Relaxed point defects in Sr2CdWO6 (P21/c)

Each is one defect in a periodic cell, named by the atoms that it adds and removes. Nearby atoms may have rearranged, and its site needn't be the most stable one. Unless it was free, the lattice is the bulk crystal's, which may come from another functional.

One interstitial W atom (Cd8O48Sr16W9, charge +6), loosely relaxed in r2SCAN:
81
Lattice="-11.4702 0 -0.0024 -5.7317 5.8525 8.1369 5.7317 5.8525 -8.1369" pbc="T T T"
Cd -0.033 5.852 -8.107
Sr -2.832 5.493 -6.067
Sr 2.835 5.46 -6.074
O -6.299 6.139 -5.952
O -0.274 5.66 -5.87
O -4.639 4.332 -4.735
O -4.158 7.008 -4.557
O 1.063 4.044 -4.269
W -5.677 5.822 -4.182
O 1.667 6.713 -4.212
Cd -2.971 2.983 -4.054
W 0.044 5.641 -3.966
Cd -8.45 8.599 -4.018
Cd -2.823 8.73 -4.043
O -7.195 4.727 -3.792
O -0.953 7.268 -3.763
O -1.516 4.591 -3.725
O -6.632 7.377 -3.527
O -4.963 5.39 -2.417
Sr 0.001 3.036 -2.142
Sr -5.763 3.05 -2.13
O 0.425 5.487 -2.111
Sr -2.641 6.026 -2.073
Sr -8.564 6.079 -2.052
Sr -5.785 9.236 -2.077
O -9.094 8.948 -1.98
O -3.426 8.424 -1.856
Sr -0.076 8.902 -1.933
O -3.274 2.783 -1.752
O -8.927 2.873 -1.734
Cd -5.471 6.509 -0.76
O -7.136 7.796 -0.529
O -1.805 10.277 -0.46
O -7.263 4.766 -0.284
O -1.393 7.583 -0.318
O -1.137 1.903 -0.214
O -1.95 4.512 -0.162
O -7.592 10.434 -0.226
W -8.659 8.829 -0.069
O -6.926 2.007 -0.044
W -8.605 2.824 0.035
W -2.695 2.794 0.019
Cd -0.027 5.787 -0.002
W -2.885 8.755 -0.043
O -9.756 7.26 0.084
Cd -0.057 11.629 0.079
O -4.396 9.914 0.164
O -3.832 1.276 0.321
O -10.194 9.924 0.26
O -4.736 4.083 0.438
O -9.573 1.392 0.496
O -9.84 4.085 0.627
O -4.007 7.255 0.556
W -6.256 4.632 1.275
O -8.278 8.74 1.794
O -2.432 8.916 1.811
O -2.655 3.006 1.924
O -7.57 3.488 1.927
O -6.517 6.29 1.926
Sr -11.479 8.566 1.924
Sr -5.734 8.693 1.926
Sr -2.851 5.653 2.031
Sr -9.012 5.998 2.1
Sr -5.215 2.104 2.227
Sr -11.443 2.783 2.218
O -11.757 5.996 2.179
O -5.19 4.448 3.002
O -4.306 6.825 3.756
O -10.313 4.424 3.883
O -10.092 7.142 3.949
Cd -2.861 8.735 4.003
W -11.548 5.904 4.075
O -13.015 4.676 4.215
W -5.856 5.897 4.237
O -12.742 7.348 4.378
O -6.936 7.356 4.4
O -7.27 4.687 4.51
O -5.263 5.692 5.943
Sr -14.252 5.882 6.038
O -11.277 5.857 5.975
Sr -8.791 5.962 6.097

One interstitial W atom (Cd8O48Sr16W9, charge +5, atomic moments summing to 0.9 μB), loosely relaxed in r2SCAN:
81
Lattice="-11.4702 0 -0.0024 -5.7317 5.8525 8.1369 5.7317 5.8525 -8.1369" pbc="T T T"
Cd -5.772 5.812 -8.085
Cd -0.025 5.843 -8.112
Sr -2.842 5.513 -6.084
Sr 2.832 5.477 -6.076
O -6.284 6.126 -5.962
O -0.304 5.653 -5.87
O -4.631 4.33 -4.721
O -4.163 7.014 -4.539
O 1.062 4.054 -4.278
W -5.674 5.827 -4.184
O 1.653 6.719 -4.223
Cd -2.959 2.964 -4.055
Cd -2.802 8.75 -4.093
W 0.038 5.636 -3.974
Cd -8.473 8.619 -4.031
O -7.194 4.732 -3.789
O -0.963 7.272 -3.762
O -1.521 4.592 -3.706
O -6.656 7.375 -3.55
O -4.969 5.421 -2.413
Sr 0.031 3.027 -2.114
Sr -5.79 3.078 -2.09
O 0.423 5.493 -2.121
Sr -2.65 6.058 -2.082
Sr -5.77 9.213 -2.094
Sr -8.576 6.07 -2.047
O -9.095 8.918 -1.974
O -3.384 8.485 -1.868
Sr -0.083 8.935 -1.949
O -3.311 2.769 -1.755
O -8.911 2.862 -1.749
Cd -5.518 6.455 -0.712
O -7.133 7.795 -0.515
O -1.808 10.302 -0.427
O -7.323 4.655 -0.318
O -1.384 7.602 -0.322
O -1.178 1.908 -0.226
O -1.979 4.522 -0.179
O -7.595 10.43 -0.248
O -6.961 1.942 -0.059
W -8.665 8.835 -0.071
W -2.737 2.809 0.018
W -8.592 2.876 0.038
Cd -0.048 5.79 -0.009
W -2.881 8.767 -0.037
O -9.758 7.265 0.098
O -4.409 9.891 0.187
O -3.85 1.28 0.348
O -10.196 9.929 0.265
O -4.7 4.03 0.408
O -9.585 1.441 0.538
O -9.938 4.09 0.531
O -3.991 7.242 0.529
W -6.195 4.615 1.271
O -8.27 8.76 1.789
O -2.424 8.913 1.82
O -2.632 3.014 1.922
O -7.66 3.534 1.87
Sr -11.467 8.561 1.93
Sr -5.741 8.656 1.944
Sr -2.851 5.651 2.057
Sr -9 5.922 2.051
O -6.519 6.238 2.105
Sr -5.296 2.109 2.245
Sr -11.437 2.774 2.167
O -11.783 6.001 2.182
O -5.081 4.464 3.04
O -10.324 4.397 3.839
O -4.29 6.885 3.789
O -10.053 7.099 3.907
Cd -2.845 8.739 4.014
W -11.528 5.895 4.072
O -13.017 4.693 4.239
W -5.832 5.894 4.212
O -12.694 7.359 4.397
O -7.229 4.67 4.536
O -6.93 7.349 4.457
O -5.227 5.686 5.937
O -11.219 5.825 5.962
Sr -14.237 5.935 6.049
Sr -8.743 5.984 6.088

O in place of one Sr atom (Cd8O49Sr15W8, charge +2), loosely relaxed in r2SCAN:
80
Lattice="-11.4702 0 -0.0024 -5.7317 5.8525 8.1369 5.7317 5.8525 -8.1369" pbc="T T T"
Sr 2.914 5.664 -6.073
O -6.041 5.916 -5.963
Sr -2.981 5.853 -5.968
O -0.532 5.9 -5.949
O 1.461 7.029 -4.477
O 1.058 4.338 -4.387
O -4.528 4.368 -4.43
O -4.194 7.011 -4.26
W 0.028 5.902 -4.148
Cd 2.891 8.744 -4.113
Cd -2.867 2.945 -3.98
Cd -8.634 3.011 -3.995
W -5.763 5.887 -4.001
O -7.151 4.663 -3.881
O -6.753 7.465 -3.865
O -1.121 7.418 -3.8
O -1.494 4.723 -3.612
O -5.302 5.722 -2.185
O 0.276 5.86 -2.199
Sr -5.708 9.007 -2.115
Sr -5.831 3.208 -1.968
Sr -0.054 3.242 -1.99
Sr -2.835 6.115 -2.045
Sr -0.121 8.939 -2.039
O -9.086 2.784 -1.851
O -3.404 2.715 -1.821
O -9.012 8.192 -1.843
O -3.274 8.663 -1.847
O -9.159 6.813 -1.393
O -7.641 10.397 -0.584
O -7.109 1.736 -0.354
O -1.83 4.489 -0.412
O -1.355 1.809 -0.323
O -1.803 10.362 -0.297
O -7.468 4.369 -0.176
O -1.331 7.705 -0.229
O -6.919 7.854 -0.178
Cd -5.689 0.044 -0.033
W -8.623 2.926 -0.021
W -2.888 2.92 0.012
Cd -0.082 5.81 0.046
Cd -5.809 5.884 -0.019
O -9.378 6.941 -0.001
W -2.892 8.788 0.027
Cd 0.021 11.677 -0.03
W -8.394 8.939 0.134
O -10.164 9.529 0.203
O -4.47 9.887 0.247
O -9.693 1.296 0.308
O -10.166 4.011 0.317
O -4.404 4.062 0.327
O -3.943 7.22 0.362
O -3.953 1.385 0.473
O -8.255 2.884 1.885
O -2.366 3.099 1.852
O -2.562 8.967 1.908
O -8.073 9.071 1.9
Sr -11.399 2.63 2.008
Sr -5.745 2.74 1.993
Sr -2.936 5.601 2.04
Sr -8.635 5.463 2.091
Sr -5.535 8.517 2.09
O -6.18 5.986 2.228
O -11.944 6.108 2.188
Sr -11.585 8.71 2.194
O -10.415 4.323 3.633
O -4.656 4.263 3.727
O -9.906 6.99 3.653
O -4.187 6.956 3.791
W -11.459 5.893 4.047
Cd -8.626 2.956 4.093
W -5.727 5.84 4.083
O -13.002 4.774 4.36
O -7.293 4.751 4.357
O -12.501 7.465 4.446
O -6.773 7.413 4.488
O -5.265 5.601 5.938
O -10.963 5.712 5.884
Sr -14.299 6.226 5.977
Sr -8.511 6.09 6.118

O in place of one Sr atom (Cd8O49Sr15W8, charge -2), loosely relaxed in r2SCAN:
80
Lattice="-11.4702 0 -0.0024 -5.7317 5.8525 8.1369 5.7317 5.8525 -8.1369" pbc="T T T"
Cd 0.001 5.827 -8.102
Sr -2.905 5.58 -6.103
Sr 2.822 5.557 -6.064
O -6.189 5.949 -5.96
O -0.507 6.014 -5.926
O 1.07 4.289 -4.476
O 1.479 6.997 -4.515
O -4.645 4.272 -4.447
O -4.139 6.893 -4.405
Cd 2.906 8.642 -4.177
W -5.752 5.84 -4.053
W 0.025 5.857 -4.054
Cd -8.613 2.943 -4.026
Cd -2.873 2.912 -4.049
Cd -2.89 8.736 -4.044
O -7.221 4.713 -3.812
O -1.553 4.737 -3.813
O -6.662 7.487 -3.829
O -1.052 7.444 -3.678
O -5.239 5.704 -2.218
O 0.342 5.666 -2.238
Sr -2.773 6.081 -2.091
Sr -5.835 3.212 -2.015
Sr -0.026 3.196 -2.018
O -8.81 9.035 -2.005
Sr -5.863 9.016 -2.029
Sr -0.055 9.048 -2.042
O -9.08 2.678 -1.854
O -3.392 2.772 -1.851
O -3.396 8.594 -1.843
O -9.43 7.783 -1.499
O -1.335 1.806 -0.391
O -1.788 4.486 -0.409
O -1.815 10.312 -0.416
O -7.054 1.791 -0.336
O -7.505 4.404 -0.293
O -1.329 7.646 -0.345
O -7.015 7.763 -0.242
O -7.566 10.377 -0.212
Cd -5.813 5.872 -0.054
W -8.598 2.919 -0.018
W -2.853 2.938 -0.017
Cd -11.282 5.93 -0.035
W -2.871 8.741 0
Cd 0.001 11.686 -0.016
W -8.609 8.699 0.091
O -10.174 9.815 0.23
O -10.162 3.987 0.303
O -4.394 4.035 0.342
O -9.663 1.311 0.369
O -3.892 1.353 0.408
O -3.938 7.185 0.387
O -4.378 9.874 0.363
O -9.673 7.239 0.852
O -2.313 3.096 1.821
O -8.191 2.989 1.875
O -8.132 8.947 1.9
O -2.392 8.884 1.859
Sr -11.34 2.593 2.015
Sr -5.726 2.641 1.999
Sr -2.898 5.588 2.027
Sr -5.702 8.545 2.027
Sr -8.649 5.505 2.136
Sr -11.416 8.564 2.083
O -11.933 6.011 2.224
O -6.222 6.009 2.198
O -10.439 4.249 3.686
O -4.685 4.271 3.652
O -4.187 6.952 3.706
O -9.897 6.886 3.854
W -5.713 5.846 4.047
W -11.489 5.833 4.07
O -13.042 4.752 4.378
O -7.287 4.754 4.381
O -12.502 7.428 4.461
O -6.764 7.426 4.451
O -5.245 5.686 5.898
O -11.038 5.632 5.95
Sr -8.58 6.103 6.094
Sr -14.259 6.04 6.184

O in place of one Sr atom (Cd8O49Sr15W8, charge -4), loosely relaxed in r2SCAN:
80
Lattice="-11.4702 0 -0.0024 -5.7317 5.8525 8.1369 5.7317 5.8525 -8.1369" pbc="T T T"
Sr -2.929 5.513 -6.163
Sr 2.822 5.569 -6.072
O -6.19 5.947 -5.961
O -0.546 6.066 -5.924
O 1.019 4.263 -4.509
O 1.459 6.942 -4.512
O -4.686 4.253 -4.41
O -4.149 6.891 -4.425
W -5.746 5.841 -4.051
W -0.032 5.818 -4.08
Cd 2.848 2.94 -4.044
Cd -2.873 8.721 -4.036
O -1.659 4.782 -3.903
Cd -8.658 8.542 -3.909
O -7.25 4.747 -3.807
O -6.655 7.496 -3.838
O -1.033 7.458 -3.643
O 0.171 5.525 -2.263
O -5.219 5.702 -2.215
Sr -0.018 3.127 -1.961
Sr -5.81 3.212 -2.027
Sr -2.715 6.07 -2.048
Sr 0.07 9.047 -2.029
Sr -5.94 9.052 -2.028
O -8.505 9.409 -1.969
O -9.069 2.706 -1.864
O -3.351 2.765 -1.857
O -3.425 8.579 -1.843
O -9.69 7.558 -1.294
O -1.323 7.657 -0.36
O -1.823 10.318 -0.437
O -7.052 1.814 -0.347
O -1.342 1.79 -0.335
O -7.515 4.425 -0.295
O -1.838 4.458 -0.306
O -6.996 7.762 -0.241
Cd -5.816 5.884 -0.058
Cd -10.988 6.076 -0.149
W -8.673 8.653 -0.095
O -7.535 10.428 -0.088
W -8.592 2.924 -0.018
W -2.88 2.916 0.012
W -2.857 8.731 -0.014
Cd -5.745 11.666 0.037
Cd 0.004 11.675 -0.02
O -10.195 9.844 0.249
O -10.168 3.995 0.307
O -4.448 3.989 0.321
O -3.929 1.295 0.352
O -9.689 1.353 0.37
O -3.907 7.161 0.39
O -4.366 9.872 0.362
O -9.573 7.311 1.047
O -8.161 2.994 1.874
O -2.451 2.981 1.885
O -2.379 8.906 1.851
O -8.106 9.009 1.864
Sr -11.405 2.618 2.033
Sr -5.701 2.637 2.031
Sr -2.834 5.545 2.028
Sr -5.779 8.549 1.951
Sr -11.393 8.591 2.051
Sr -8.62 5.498 2.161
O -6.203 6.002 2.201
O -11.841 6.069 2.153
O -10.417 4.247 3.674
O -4.713 4.252 3.682
O -4.153 6.925 3.686
O -9.843 6.855 3.909
W -11.485 5.847 4.005
Cd -8.594 8.732 3.985
W -5.695 5.853 4.054
O -13.037 4.806 4.152
O -7.296 4.787 4.385
O -12.46 7.472 4.406
O -6.736 7.439 4.458
O -11.123 5.629 5.919
O -5.222 5.733 5.905
Sr -8.633 6.091 6.09
Sr -14.18 5.973 6.183

O in place of one Sr atom (Cd8O49Sr15W8, charge +1, atomic moments summing to 0.9 μB), loosely relaxed in r2SCAN:
80
Lattice="-11.4702 0 -0.0024 -5.7317 5.8525 8.1369 5.7317 5.8525 -8.1369" pbc="T T T"
Sr 2.911 5.655 -6.067
Sr -2.991 5.835 -5.961
O -6.068 5.913 -5.969
O -0.534 5.92 -5.978
O 1.452 7.023 -4.479
O 1.054 4.338 -4.401
O -4.54 4.365 -4.406
O -4.201 7.018 -4.272
W 0.001 5.896 -4.18
Cd 2.881 8.737 -4.102
Cd -2.867 2.934 -3.972
Cd -8.635 3.003 -3.998
W -5.765 5.873 -4.02
O -7.167 4.661 -3.871
O -6.762 7.461 -3.874
O -1.109 7.425 -3.79
O -1.494 4.75 -3.637
O -5.319 5.745 -2.185
O 0.3 5.839 -2.192
Sr -5.73 8.987 -2.129
Sr -5.837 3.23 -1.968
Sr -0.048 3.233 -1.988
Sr -2.858 6.115 -2.049
Sr -0.098 8.932 -2.033
O -3.415 2.713 -1.822
O -9.088 2.787 -1.848
O -9.014 8.238 -1.828
O -3.303 8.656 -1.848
O -9.129 6.853 -1.392
O -7.646 10.411 -0.566
O -7.093 1.75 -0.362
O -1.821 4.485 -0.429
O -1.346 1.809 -0.338
O -1.811 10.356 -0.308
O -7.474 4.376 -0.175
O -1.336 7.699 -0.25
O -6.909 7.871 -0.169
Cd -5.683 0.041 -0.05
W -8.619 2.915 -0.01
W -2.879 2.925 0.008
Cd -5.818 5.891 -0.019
O -9.399 6.987 0.004
W -2.892 8.785 0.017
Cd -11.443 11.666 -0.033
Cd -0.063 5.822 0.056
W -8.394 8.942 0.148
O -9.682 1.296 0.316
O -10.162 4.008 0.329
O -4.399 4.062 0.322
O -10.157 9.569 0.254
O -4.463 9.885 0.264
O -3.938 7.208 0.368
O -3.935 1.375 0.467
O -2.358 3.101 1.844
O -8.234 2.894 1.893
O -2.552 8.955 1.904
O -8.066 9.062 1.919
Sr -11.397 2.604 2.008
Sr -5.741 2.736 1.973
Sr -2.934 5.595 2.041
Sr -8.641 5.464 2.065
Sr -5.534 8.501 2.084
O -6.192 5.995 2.233
O -11.953 6.114 2.194
Sr -11.581 8.717 2.209
O -10.433 4.31 3.62
O -4.666 4.252 3.702
O -9.9 6.969 3.661
O -4.178 6.948 3.787
W -11.458 5.885 4.047
Cd -8.628 2.958 4.096
W -5.727 5.833 4.087
O -13.016 4.775 4.363
O -7.294 4.754 4.371
O -6.752 7.412 4.504
O -12.492 7.467 4.456
O -5.239 5.579 5.932
O -10.96 5.692 5.881
Sr -14.289 6.234 5.988
Sr -8.516 6.096 6.126

O in place of one Sr atom (Cd8O49Sr15W8, charge -1, atomic moments summing to 0.9 μB), loosely relaxed in r2SCAN:
80
Lattice="-11.4702 0 -0.0024 -5.7317 5.8525 8.1369 5.7317 5.8525 -8.1369" pbc="T T T"
Cd 0.009 5.834 -8.109
Sr -2.918 5.645 -6.07
Sr 2.83 5.567 -6.069
O -6.171 5.926 -5.966
O -0.506 5.98 -5.932
O 1.079 4.296 -4.459
O 1.477 7.011 -4.526
O -4.633 4.277 -4.439
O -4.16 6.913 -4.378
Cd 2.902 8.671 -4.215
Cd -8.613 2.949 -4.021
Cd -2.872 2.915 -4.028
W -5.768 5.837 -4.049
W 0.035 5.862 -4.047
Cd -2.893 8.74 -4.041
O -7.219 4.699 -3.809
O -1.534 4.734 -3.775
O -6.695 7.48 -3.844
O -1.063 7.433 -3.697
O -5.259 5.717 -2.212
O 0.377 5.707 -2.226
Sr -2.793 6.077 -2.08
Sr -5.835 9.003 -2.054
Sr -0.09 9.037 -2.056
Sr -5.837 3.216 -2.011
Sr -0.027 3.214 -2.015
O -8.842 8.954 -2.023
O -9.081 2.696 -1.851
O -3.395 2.77 -1.855
O -3.376 8.6 -1.846
O -9.411 7.774 -1.53
O -1.336 1.805 -0.394
O -1.788 4.487 -0.415
O -1.815 10.32 -0.397
O -7.058 1.781 -0.337
O -7.498 4.398 -0.26
O -1.32 7.657 -0.326
O -7.592 10.371 -0.277
O -7.014 7.769 -0.241
W -8.603 2.917 -0.016
W -2.855 2.934 -0.023
Cd -11.33 5.909 -0.018
Cd -5.807 5.866 -0.042
W -2.875 8.746 0.001
Cd 0.005 11.681 -0.024
W -8.565 8.715 0.173
O -10.152 9.788 0.21
O -10.155 4.003 0.315
O -4.391 4.034 0.338
O -4.396 9.87 0.34
O -9.673 1.309 0.358
O -3.895 1.349 0.4
O -3.937 7.184 0.376
O -9.657 7.258 0.842
O -2.308 3.092 1.811
O -8.199 2.947 1.885
O -2.425 8.886 1.869
O -8.078 8.991 1.929
Sr -11.345 2.59 2.006
Sr -5.728 2.639 1.992
Sr -2.904 5.587 2.015
Sr -8.642 5.462 2.131
Sr -5.633 8.535 2.055
Sr -11.458 8.588 2.096
O -11.94 6.016 2.219
O -6.218 6.013 2.203
O -4.686 4.259 3.648
O -10.444 4.248 3.681
O -4.182 6.942 3.724
O -9.898 6.893 3.82
W -11.485 5.834 4.063
W -5.716 5.838 4.054
O -13.047 4.746 4.377
O -7.295 4.749 4.377
O -12.501 7.429 4.459
O -6.759 7.421 4.457
O -11.037 5.637 5.943
O -5.244 5.661 5.9
Sr -14.265 6.088 6.136
Sr -8.577 6.096 6.098

O in place of one Sr atom (Cd8O49Sr15W8, charge -3, atomic moments summing to 0.9 μB), loosely relaxed in r2SCAN:
80
Lattice="-11.4702 0 -0.0024 -5.7317 5.8525 8.1369 5.7317 5.8525 -8.1369" pbc="T T T"
Sr -2.929 5.539 -6.136
Sr 2.821 5.578 -6.063
O -6.191 5.949 -5.959
O -0.532 6.056 -5.927
O 1.032 4.274 -4.5
O 1.461 6.963 -4.491
O -4.673 4.263 -4.412
O -4.154 6.898 -4.422
W -5.754 5.845 -4.051
W -0.02 5.831 -4.076
Cd -8.622 2.948 -4.039
Cd -8.625 8.6 -4
Cd -2.875 8.72 -4.043
O -1.635 4.77 -3.888
O -7.243 4.737 -3.809
O -6.667 7.499 -3.838
O -1.041 7.455 -3.65
O 0.205 5.562 -2.253
O -5.232 5.723 -2.214
Sr -2.733 6.072 -2.059
Sr -0.024 3.143 -1.982
Sr -5.814 3.22 -2.026
Sr -5.899 9.024 -2.032
Sr 0.02 9.056 -2.027
O -9.078 2.688 -1.865
O -3.357 2.76 -1.859
O -8.599 9.323 -1.949
O -3.408 8.578 -1.845
O -9.644 7.557 -1.241
O -7.059 1.794 -0.362
O -1.814 10.31 -0.437
O -1.34 1.794 -0.347
O -7.505 4.411 -0.297
O -1.823 4.463 -0.333
O -1.316 7.652 -0.344
O -6.996 7.766 -0.222
Cd -5.813 5.876 -0.057
Cd -11.097 6.023 -0.118
O -7.539 10.415 -0.135
W -8.591 2.915 -0.022
W -2.872 2.922 0.002
W -8.629 8.71 -0.047
W -2.863 8.735 -0.009
Cd -5.734 11.678 0.031
Cd 0.004 11.68 -0.015
O -10.157 4 0.303
O -4.436 3.997 0.312
O -10.188 9.839 0.271
O -4.377 9.868 0.348
O -9.684 1.345 0.378
O -3.919 1.308 0.363
O -3.913 7.169 0.391
O -9.599 7.293 0.957
O -8.161 2.987 1.87
O -2.427 3.008 1.871
O -2.391 8.912 1.853
O -8.127 8.984 1.867
Sr -11.394 2.618 2.02
Sr -5.7 2.648 2.024
Sr -2.839 5.558 2.021
Sr -5.751 8.537 1.98
Sr -11.417 8.599 2.074
Sr -8.615 5.48 2.152
O -11.848 6.047 2.16
O -6.197 5.988 2.2
O -10.42 4.246 3.676
O -4.696 4.252 3.691
O -4.154 6.925 3.699
O -9.85 6.863 3.875
W -11.479 5.841 4.017
Cd -8.599 8.746 4.022
W -5.698 5.848 4.053
O -13.044 4.799 4.196
O -7.291 4.776 4.382
O -6.741 7.435 4.44
O -12.461 7.461 4.409
O -11.102 5.623 5.919
O -5.236 5.722 5.907
Sr -14.21 5.997 6.149
Sr -8.617 6.088 6.088

O in place of one Cd atom (Cd7O49Sr16W8, charge +2), loosely relaxed in r2SCAN:
80
Lattice="-11.4702 0 -0.0024 -5.7317 5.8525 8.1369 5.7317 5.8525 -8.1369" pbc="T T T"
Cd -0.022 5.833 -8.111
O -5.508 6.045 -7.507
O -6.198 6.069 -6.337
Sr 2.74 5.604 -6.19
Sr -2.788 5.517 -6.098
O -0.4 6.061 -5.92
O -4.677 4.352 -4.691
O -4.163 6.93 -4.482
O 1.055 4.277 -4.423
O 1.61 6.922 -4.349
Cd -2.86 2.97 -4.102
W 0.021 5.873 -4.055
Cd -2.826 8.765 -4.056
Cd -8.613 2.962 -4.05
O -7.225 4.844 -3.997
W -5.602 5.832 -3.945
O -1.576 4.813 -3.827
O -6.67 7.41 -3.842
O -0.971 7.471 -3.649
O -5.179 5.555 -2.225
O 0.441 5.632 -2.196
Sr -8.586 6.191 -2.171
Sr -5.651 2.895 -1.961
Sr -0.096 3.098 -2.046
Sr -2.68 6.102 -1.962
Sr -5.779 9.103 -2.004
O -3.255 2.914 -1.895
O -3.379 8.518 -1.874
O -9.028 8.634 -1.883
Sr -0.043 9.194 -1.889
O -9.161 2.638 -1.814
O -7.494 4.519 -0.585
O -7.022 7.582 -0.455
O -1.892 10.317 -0.388
O -7.326 1.679 -0.269
O -1.412 1.858 -0.307
O -1.309 7.685 -0.297
O -7.548 10.316 -0.346
O -1.833 4.552 -0.245
W -8.518 3.13 -0.099
W -2.852 2.952 0.011
Cd -11.432 5.854 0.002
Cd -5.682 5.88 0.032
W -8.581 8.72 0.004
W -2.875 8.796 -0.04
O -10.208 3.871 0.249
O -4.017 1.419 0.297
O -4.527 4.017 0.264
O -9.562 7.078 0.313
O -10.127 9.708 0.318
O -4.468 9.844 0.261
O -3.921 7.156 0.384
O -10.185 1.018 0.659
O -8.217 3.078 1.765
O -8.05 8.803 1.829
O -2.498 8.898 1.848
O -2.494 3.073 1.887
Sr -11.521 8.499 1.995
Sr -5.591 8.47 2.039
Sr -5.656 2.738 2.116
Sr -11.485 2.867 2.138
Sr -2.909 5.644 2.054
Sr -8.614 5.734 2.211
O -11.888 5.918 2.216
O -6.202 5.938 2.182
O -4.634 4.317 3.741
O -4.213 6.991 3.73
O -10.337 4.356 3.794
O -10 7.087 3.754
Cd -14.332 2.94 4.08
W -11.467 5.891 4.097
W -5.711 5.862 4.108
O -12.955 4.723 4.431
O -7.275 4.737 4.374
O -12.599 7.424 4.414
O -6.838 7.423 4.369
O -5.329 5.802 5.913
O -10.993 5.87 5.96
Sr -14.355 6.019 6.091
Sr -8.426 6.152 6.141

O in place of one Cd atom (Cd7O49Sr16W8, charge -2), loosely relaxed in r2SCAN:
80
Lattice="-11.4702 0 -0.0024 -5.7317 5.8525 8.1369 5.7317 5.8525 -8.1369" pbc="T T T"
O -5.722 5.497 -6.705
Sr 2.681 5.585 -6.278
Sr -3.121 5.498 -6.238
O -0.529 6.022 -5.967
O -6.554 6.053 -5.629
O 1.057 4.305 -4.481
O -4.26 6.931 -4.484
O 1.534 6.942 -4.475
O -4.707 4.297 -4.434
Cd -8.558 2.961 -4.107
W -0.03 5.878 -4.128
Cd -8.556 8.744 -4.108
O -1.562 4.763 -3.82
W -5.685 5.839 -3.818
O -1.03 7.466 -3.692
O -7.159 4.653 -3.47
O -6.808 7.322 -3.465
O 0.386 5.681 -2.244
Sr -0.006 3.156 -2.072
O -5.043 5.672 -2.096
Sr -5.73 3.124 -2
Sr -8.627 6.038 -2.028
Sr -2.637 6.103 -2.017
Sr -5.814 9.105 -2.038
O -9.028 2.838 -1.898
O -3.281 2.913 -1.879
O -3.439 8.471 -1.897
O -9.045 8.555 -1.948
Sr -0.046 9.209 -1.916
O -2.007 10.312 -0.529
O -1.322 1.915 -0.38
O -7.489 4.524 -0.388
O -6.981 7.68 -0.38
O -7.563 10.336 -0.448
O -6.953 1.901 -0.314
O -1.809 4.582 -0.289
O -1.322 7.716 -0.34
W -8.587 8.719 -0.081
W -2.915 8.772 -0.058
W -8.561 2.953 -0.025
W -2.825 2.961 -0.004
Cd -11.441 5.874 0.029
Cd -5.711 5.857 0.045
O -10.13 9.704 0.146
O -9.461 1.356 0.269
O -3.934 1.391 0.282
O -10.146 4.001 0.267
O -9.539 7.065 0.266
O -4.516 9.832 0.275
O -4.386 4.04 0.385
O -3.915 7.186 0.441
Sr -11.369 2.297 1.706
O -8.157 8.888 1.796
O -2.434 9.005 1.816
O -2.334 3.024 1.856
O -8.137 3.136 1.855
Sr -11.479 8.736 1.936
Sr -5.707 2.698 2.002
Sr -5.694 8.501 2.017
Sr -8.659 5.598 2.061
Sr -2.891 5.583 2.055
O -6.253 6.027 2.197
O -11.939 6.154 2.207
O -10.483 4.276 3.599
O -4.659 4.308 3.629
O -4.19 6.995 3.687
O -9.894 6.956 3.76
W -11.461 5.87 4.039
Cd -8.604 8.795 4.018
Cd -8.648 2.93 4.055
W -5.714 5.863 4.058
O -13.028 4.788 4.39
O -7.283 4.766 4.386
O -6.785 7.466 4.41
O -12.528 7.42 4.489
O -10.927 5.719 5.893
O -5.26 5.761 5.851
Sr -14.343 6.144 6.114
Sr -8.438 6.224 6.093
Cd -11.511 5.857 8.084

O in place of one Cd atom (Cd7O49Sr16W8, charge -4), loosely relaxed in r2SCAN:
80
Lattice="-11.4702 0 -0.0024 -5.7317 5.8525 8.1369 5.7317 5.8525 -8.1369" pbc="T T T"
Sr -3.168 5.262 -6.244
Sr 2.611 5.549 -6.172
O -0.423 5.887 -5.952
O -6.518 5.716 -5.759
O -4.375 6.985 -4.571
O -4.665 4.298 -4.424
O 1.045 4.297 -4.36
O 1.5 6.968 -4.396
W -0.085 5.896 -4.07
W -5.813 5.867 -4.041
Cd 2.751 2.847 -3.924
O -1.576 4.73 -3.763
O -1.167 7.398 -3.82
O -7.244 4.573 -3.587
O -6.934 7.33 -3.562
O -5.176 5.709 -2.237
O 0.34 5.713 -2.212
Sr -8.646 6.049 -2.162
Sr -5.746 3.201 -2.074
Sr -0.059 3.174 -2.122
Sr -5.805 9.04 -2.082
Sr -2.776 6.1 -2.038
O -3.383 8.566 -1.968
O -3.338 2.938 -1.874
O -9.137 8.74 -1.81
O -9.137 2.715 -1.71
Sr 0.057 9.864 -1.24
O -1.399 1.867 -0.555
O -7.426 4.554 -0.591
O -6.953 7.618 -0.481
O -2.136 10.457 -0.355
O -6.817 2.018 -0.31
O -1.784 4.577 -0.313
O -1.312 7.849 -0.291
O -7.619 10.229 -0.179
W -2.953 8.788 -0.096
Cd -5.823 0.019 -0.02
W -2.829 2.96 0.003
Cd -5.712 5.834 -0.027
Cd -11.423 5.92 0.05
W -8.561 8.524 0.007
W -8.468 3.131 0.101
O -9.353 6.752 0.08
O -4.626 9.771 0.142
O -10.457 11.582 0.072
O -3.916 1.377 0.317
O -3.868 7.119 0.252
O -10.151 3.947 0.36
O -4.359 4.056 0.373
O -10.16 9.122 0.7
O -8.906 1.564 0.902
Sr -11.3 1.777 1.272
O -2.289 2.961 1.821
O -2.7 8.952 1.824
O -7.849 3.638 1.877
O -8.01 8.509 1.871
Sr -5.653 2.63 1.964
Sr -2.903 5.598 2.013
Sr -5.601 8.541 2.012
O -6.241 6.087 2.11
Sr -8.671 5.864 2.203
O -11.937 6.168 2.231
Sr -11.816 8.735 2.337
O -4.658 4.33 3.449
O -4.243 7.059 3.444
O -10.436 4.374 3.709
Cd -8.629 2.967 3.911
W -5.737 5.852 3.948
O -9.998 7.027 3.917
Cd -8.616 8.796 4.037
Cd -2.928 2.962 4.078
W -11.542 5.852 4.096
O -13.081 4.788 4.413
O -6.821 7.445 4.38
O -7.256 4.818 4.452
O -12.58 7.453 4.47
O -5.018 5.917 5.608
O -11.068 5.706 5.958
Sr -8.585 6.232 6.075
Sr -14.387 6.146 6.591
